Relaxed structures from a DFT study of a free-standing 2.96 nm thick (100) film of CoAl (Pm-3m); 21 atomic layers, both faces Al-terminated

They can include metastable forms, forms that only their symmetry keeps from distorting, and reference structures, such as a clean host or a free molecule. Many lattices were held, and may come from another functional.

A film (11 Al and 10 Co atoms), relaxed in PBEsol:
21
Lattice="2.8232 0 0 0 2.8232 0 0 0 43.2" pbc="T T F"
Al 1.412 1.412 7.483
Co 0 0 8.815
Al 1.412 1.412 10.301
Co 0 0 11.726
Al 1.412 1.412 13.138
Co 0 0 14.557
Al 1.412 1.412 15.963
Co 0 0 17.377
Al 1.412 1.412 18.783
Co 0 0 20.192
Al 1.412 1.412 21.6
Co 0 0 23.008
Al 1.412 1.412 24.417
Co 0 0 25.823
Al 1.412 1.412 27.237
Co 0 0 28.643
Al 1.412 1.412 30.062
Co 0 0 31.474
Al 1.412 1.412 32.899
Co 0 0 34.385
Al 1.412 1.412 35.717

A film (11 Al and 10 Co atoms, net moment 1.4 μB), relaxed in PBEsol:
21
Lattice="2.8232 0 0 0 2.8232 0 0 0 43.2" pbc="T T F"
Al 1.412 1.412 7.5
Co 0 0 8.812
Al 1.412 1.412 10.292
Co 0 0 11.721
Al 1.412 1.412 13.133
Co 0 0 14.555
Al 1.412 1.412 15.962
Co 0 0 17.376
Al 1.412 1.412 18.782
Co 0 0 20.192
Al 1.412 1.412 21.6
Co 0 0 23.008
Al 1.412 1.412 24.418
Co 0 0 25.824
Al 1.412 1.412 27.238
Co 0 0 28.645
Al 1.412 1.412 30.067
Co 0 0 31.479
Al 1.412 1.412 32.908
Co 0 0 34.388
Al 1.412 1.412 35.7
